Relaxed structures: Lu4S4TeSe

In Lu4S4TeSe, a fraction x of the Lu atoms was replaced by La. Every composition used one cell of 10 atoms with 4 of these sites, and the atoms and the lattice relaxed.

Lu4S4TeSe (C2/m), relaxed in SG4 (VASP):
{"group": "C2/m", "cell": {"a": 6.564, "b": 12.544, "c": 6.566, "beta": 105.89}, "sites": [["Lu", "8j", 0.24, 0.3339, 0.7439], ["S", "4g", 0, 0.3039, 0], ["S", "4h", 0, 0.1905, 0.5], ["Se", "2d", 0, 0.5, 0.5], ["Te", "2a", 0, 0, 0]]}

Lu4S4TeSe (C2/m), relaxed in r2SCAN+D4+SOC (our DFT code):
{"group": "C2/m", "cell": {"a": 6.595, "b": 12.667, "c": 6.596, "beta": 105.45}, "sites": [["Lu", "8j", 0.2402, 0.3353, 0.7442], ["S", "4g", 0, 0.3019, 0], ["S", "4h", 0, 0.1935, 0.5], ["Se", "2d", 0, 0.5, 0.5], ["Te", "2a", 0, 0, 0]]}

Lu4S4TeSe (C2/m), relaxed in HISS (our DFT code):
{"group": "C2/m", "cell": {"a": 6.621, "b": 12.852, "c": 6.621, "beta": 105.09}, "sites": [["Lu", "8j", 0.2404, 0.1634, 0.2446], ["S", "4g", 0, 0.3024, 0], ["S", "4h", 0, 0.2021, 0.5], ["Se", "2a", 0, 0, 0], ["Te", "2d", 0, 0.5, 0.5]]}

Lu4S4TeSe (C2/m), relaxed in rev-vdW-DF2 (CP2K):
{"group": "C2/m", "cell": {"a": 6.586, "b": 12.636, "c": 6.57, "beta": 105.71}, "sites": [["Lu", "8j", 0.239, 0.3341, 0.7429], ["S", "4g", 0, 0.3033, 0], ["S", "4h", 0, 0.1908, 0.5], ["Se", "2d", 0, 0.5, 0.5], ["Te", "2a", 0, 0, 0]]}

LaLu3S4TeSe (P1), relaxed in PBEsol (our DFT code):
10
Lattice="4.0683 5.3054 -0.0506 -4.0513 5.292 -0.0371 -2.0449 -2.7065 6.4919" pbc="T T T"
La -0.061 5.2 1.996
Lu -4.023 5.249 2.12
S 0.03 7.963 2.52
S -0.011 2.518 2.661
S -1.956 -0.044 3.914
S -2.11 5.247 3.931
Lu -2.094 2.584 4.342
Lu -1.95 7.913 4.25
Se -4.147 2.509 6.365
Te 0.085 2.901 6.378

LaLu3S4TeSe (P1), relaxed in r2SCAN (our DFT code):
10
Lattice="4.1212 5.3471 -0.0343 -4.109 5.3377 -0.0132 -2.0774 -2.7024 6.5814" pbc="T T T"
La -0.073 5.277 2.034
Lu -4.087 5.326 2.184
S 0.021 8.059 2.618
S -0.012 2.565 2.723
S -1.99 -0.021 3.959
S -2.14 5.312 3.989
Lu -2.124 2.627 4.42
Lu -1.982 8.006 4.36
Se -4.208 2.584 6.468
Te 0.083 2.812 6.483

LaLu3S4TeSe (P1), relaxed in SG4 (VASP):
10
Lattice="4.0607 5.3165 -0.0581 -4.0419 5.3016 -0.0485 -2.0379 -2.7239 6.4785" pbc="T T T"
La -0.054 5.194 1.991
Lu -4.011 5.244 2.1
S 0.032 7.963 2.483
S -0.007 2.512 2.636
S -1.95 -0.056 3.914
S -2.103 5.247 3.92
Lu -1.945 7.915 4.221
Lu -2.087 2.578 4.321
Se -4.133 2.49 6.346
Te 0.083 2.963 6.358

LaLu3S4TeSe (P1), relaxed in r2SCAN+D4+SOC (our DFT code):
10
Lattice="4.106 5.3348 -0.037 -4.0926 5.3244 -0.0189 -2.0674 -2.7016 6.5401" pbc="T T T"
La -0.07 5.257 2.021
Lu -4.068 5.306 2.162
S 0.024 8.035 2.579
S -0.01 2.552 2.69
S -1.978 -0.025 3.948
S -2.133 5.295 3.974
Lu -1.972 7.981 4.319
Lu -2.115 2.617 4.388
Se -4.192 2.565 6.424
Te 0.085 2.827 6.438

La2Lu2S4TeSe (C2), relaxed in PBEsol (our DFT code):
{"group": "C2", "cell": {"a": 6.76, "b": 13.397, "c": 6.762, "beta": 103.92}, "sites": [["La", "4c", 0.2402, 0.9076, 0.7464], ["Lu", "4c", 0.2386, 0.5867, 0.7421], ["S", "2a", 0, 0.5499, 0], ["S", "2a", 0, 0.9688, 0], ["S", "2b", 0, 0.0556, 0.5], ["S", "2b", 0, 0.4601, 0.5], ["Se", "2b", 0, 0.7377, 0.5], ["Te", "2a", 0, 0.2393, 0]]}

La2Lu2S4TeSe (C2), relaxed in r2SCAN (our DFT code):
{"group": "C2", "cell": {"a": 6.833, "b": 13.579, "c": 6.835, "beta": 103.88}, "sites": [["La", "4c", 0.2406, 0.4076, 0.2464], ["Lu", "4c", 0.239, 0.0871, 0.2426], ["S", "2a", 0, 0.5546, 0], ["S", "2a", 0, 0.9614, 0], ["S", "2b", 0, 0.0499, 0.5], ["S", "2b", 0, 0.4685, 0.5], ["Se", "2a", 0, 0.2372, 0], ["Te", "2b", 0, 0.7392, 0.5]]}

La2Lu2S4TeSe (C2), relaxed in SG4 (VASP):
{"group": "C2", "cell": {"a": 6.761, "b": 13.372, "c": 6.764, "beta": 104.07}, "sites": [["La", "4c", 0.2402, 0.4082, 0.2464], ["Lu", "4c", 0.2385, 0.0864, 0.2419], ["S", "2a", 0, 0.556, 0], ["S", "2a", 0, 0.959, 0], ["S", "2b", 0, 0.0501, 0.5], ["S", "2b", 0, 0.4681, 0.5], ["Se", "2a", 0, 0.2381, 0], ["Te", "2b", 0, 0.7395, 0.5]]}

La2Lu2S4TeSe (C2), relaxed in r2SCAN+D4+SOC (our DFT code):
{"group": "C2", "cell": {"a": 6.813, "b": 13.514, "c": 6.815, "beta": 103.92}, "sites": [["La", "4c", 0.2405, 0.4075, 0.2463], ["Lu", "4c", 0.2389, 0.0869, 0.2425], ["S", "2a", 0, 0.5557, 0], ["S", "2a", 0, 0.9607, 0], ["S", "2b", 0, 0.0508, 0.5], ["S", "2b", 0, 0.4679, 0.5], ["Se", "2a", 0, 0.2371, 0], ["Te", "2b", 0, 0.739, 0.5]]}

La2Lu2S4TeSe (C2), relaxed in HISS (our DFT code):
{"group": "C2", "cell": {"a": 6.83, "b": 13.609, "c": 6.831, "beta": 103.64}, "sites": [["La", "4c", 0.2409, 0.4073, 0.2467], ["Lu", "4c", 0.2392, 0.0877, 0.2429], ["S", "2a", 0, 0.5523, 0], ["S", "2a", 0, 0.9627, 0], ["S", "2b", 0, 0.0477, 0.5], ["S", "2b", 0, 0.4695, 0.5], ["Se", "2a", 0, 0.2383, 0], ["Te", "2b", 0, 0.7396, 0.5]]}

La2Lu2S4TeSe (C2), relaxed in rev-vdW-DF2 (CP2K):
{"group": "C2", "cell": {"a": 6.806, "b": 13.536, "c": 6.808, "beta": 103.98}, "sites": [["La", "4c", 0.2405, 0.9072, 0.7463], ["Lu", "4c", 0.2394, 0.5859, 0.7422], ["S", "2a", 0, 0.5518, 0], ["S", "2a", 0, 0.9683, 0], ["S", "2b", 0, 0.057, 0.5], ["S", "2b", 0, 0.4604, 0.5], ["Se", "2b", 0, 0.7375, 0.5], ["Te", "2a", 0, 0.2388, 0]]}

La3LuS4TeSe (P1), relaxed in PBEsol (our DFT code):
10
Lattice="4.28 5.4214 -0.033 -4.2655 5.4102 -0.0495 -2.1268 -2.7628 6.8281" pbc="T T T"
Te 2.059 5.117 0.033
Se -2.044 5.473 0.038
La -4.185 5.431 2.117
Lu -0.04 5.395 2.2
S -0.007 8.046 2.671
S 0.023 2.783 2.794
S -2.217 -0.003 3.866
S -2.03 5.424 3.921
La -2.188 2.694 4.609
La 2.195 2.748 4.651

La3LuS4TeSe (P1), relaxed in r2SCAN (our DFT code):
10
Lattice="4.3337 5.4863 -0.0012 -4.3222 5.4774 -0.0237 -2.149 -2.7589 6.9081" pbc="T T T"
Te 2.081 5.329 0.069
Se -2.07 5.52 0.069
La -4.235 5.507 2.165
Lu -0.038 5.467 2.27
S 0.022 2.826 2.843
S -0.004 8.147 2.757
S -2.244 -0.002 3.926
S -2.057 5.491 3.998
La -2.217 2.721 4.688
La -2.099 8.255 4.7

La3LuS4TeSe (P1), relaxed in SG4 (VASP):
10
Lattice="4.2684 5.4223 -0.0603 -4.252 5.4096 -0.073 -2.1242 -2.7956 6.8254" pbc="T T T"
Te 2.058 5.021 0
Se -2.038 5.481 0.013
La -4.177 5.42 2.092
Lu -0.04 5.386 2.163
S -0.006 8.041 2.628
S 0.02 2.772 2.771
S -2.211 -0.007 3.863
S -2.027 5.42 3.893
La -2.179 2.695 4.587
La 2.185 2.748 4.624

La3LuS4TeSe (P1), relaxed in r2SCAN+D4+SOC (our DFT code):
10
Lattice="4.3194 5.4746 -0.0133 -4.3065 5.4646 -0.0326 -2.1443 -2.7664 6.8758" pbc="T T T"
Te 2.075 5.273 0.057
Se -2.06 5.514 0.061
La -4.222 5.49 2.148
Lu -0.039 5.451 2.244
S -0.005 8.124 2.712
S 0.02 2.817 2.808
S -2.24 -0.004 3.916
S -2.047 5.478 3.979
La -2.21 2.716 4.656
La -2.091 8.236 4.662

La4S4TeSe (C2/m), relaxed in HSE06 (our DFT code):
{"group": "C2/m", "cell": {"a": 7.074, "b": 14.169, "c": 7.075, "beta": 102.6}, "sites": [["La", "8j", 0.2408, 0.1589, 0.2454], ["S", "4g", 0, 0.2902, 0], ["S", "4h", 0, 0.2158, 0.5], ["Se", "2a", 0, 0, 0], ["Te", "2d", 0, 0.5, 0.5]]}

La4S4TeSe (C2/m), relaxed in PBEsol (our DFT code):
{"group": "C2/m", "cell": {"a": 7.0, "b": 14.0, "c": 7.002, "beta": 102.5}, "sites": [["La", "8j", 0.2404, 0.3413, 0.7451], ["S", "4g", 0, 0.2837, 0], ["S", "4h", 0, 0.2091, 0.5], ["Se", "2d", 0, 0.5, 0.5], ["Te", "2a", 0, 0, 0]]}

La4S4TeSe (C2/m), relaxed in SG4 (VASP):
{"group": "C2/m", "cell": {"a": 6.989, "b": 13.989, "c": 6.991, "beta": 102.55}, "sites": [["La", "8j", 0.2402, 0.1589, 0.2451], ["S", "4g", 0, 0.2909, 0], ["S", "4h", 0, 0.2165, 0.5], ["Se", "2a", 0, 0, 0], ["Te", "2d", 0, 0.5, 0.5]]}

La4S4TeSe (C2/m), relaxed in r2SCAN+D4+SOC (our DFT code):
{"group": "C2/m", "cell": {"a": 7.077, "b": 14.105, "c": 7.079, "beta": 102.72}, "sites": [["La", "8j", 0.2405, 0.1589, 0.2452], ["S", "4g", 0, 0.2922, 0], ["S", "4h", 0, 0.2141, 0.5], ["Se", "2a", 0, 0, 0], ["Te", "2d", 0, 0.5, 0.5]]}

La4S4TeSe (C2/m), relaxed in HISS (our DFT code):
{"group": "C2/m", "cell": {"a": 7.072, "b": 14.179, "c": 7.073, "beta": 102.54}, "sites": [["La", "8j", 0.2408, 0.1587, 0.2454], ["S", "4g", 0, 0.29, 0], ["S", "4h", 0, 0.2159, 0.5], ["Se", "2a", 0, 0, 0], ["Te", "2d", 0, 0.5, 0.5]]}
